Relaxed surfaces of La3BiO2 (I4/mmm)

Miller indices refer to the conventional cell with roughly a = 4.9 Å, c = 12.3 Å. A slab's termination, or an adsorbate's site, needn't be the most stable one. Unless it was free, the lattice is the bulk crystal's, which may come from another functional.

A (110) slab (5 Bi, 15 La and 10 O atoms), relaxed in r2SCAN with the first 12 atoms held:
30
Lattice="6.8372 0 0 -3.4186 6.1486 0 0 0 31.0236" pbc="T T F"
La -1.709 3.074 12.948
La 1.709 3.074 12.948
La 0 0 14.657
Bi 3.419 0 14.657
O 0 2.438 14.657
O 3.419 3.711 14.657
La -1.709 3.074 16.366
La 1.709 3.074 16.366
Bi 0 0 18.076
La 3.419 0 18.076
O 3.419 2.438 18.076
O 0 3.711 18.076
La 6.833 0 7.651
Bi 3.414 0 8.011
O -0.003 2.135 8.239
O 3.416 4.014 8.239
La 1.707 3.074 9.404
La 5.125 3.074 9.404
O 3.416 2.42 11.24
O -0.002 3.729 11.24
La 3.415 0 11.3
Bi 6.832 0 11.313
La -1.542 2.852 19.824
La 1.877 3.296 19.824
Bi 3.688 0 21.346
O 0.296 2.439 21.372
O 3.715 3.71 21.372
La 0.292 0 21.667
La 3.54 2.592 23.334
La 0.122 3.557 23.334
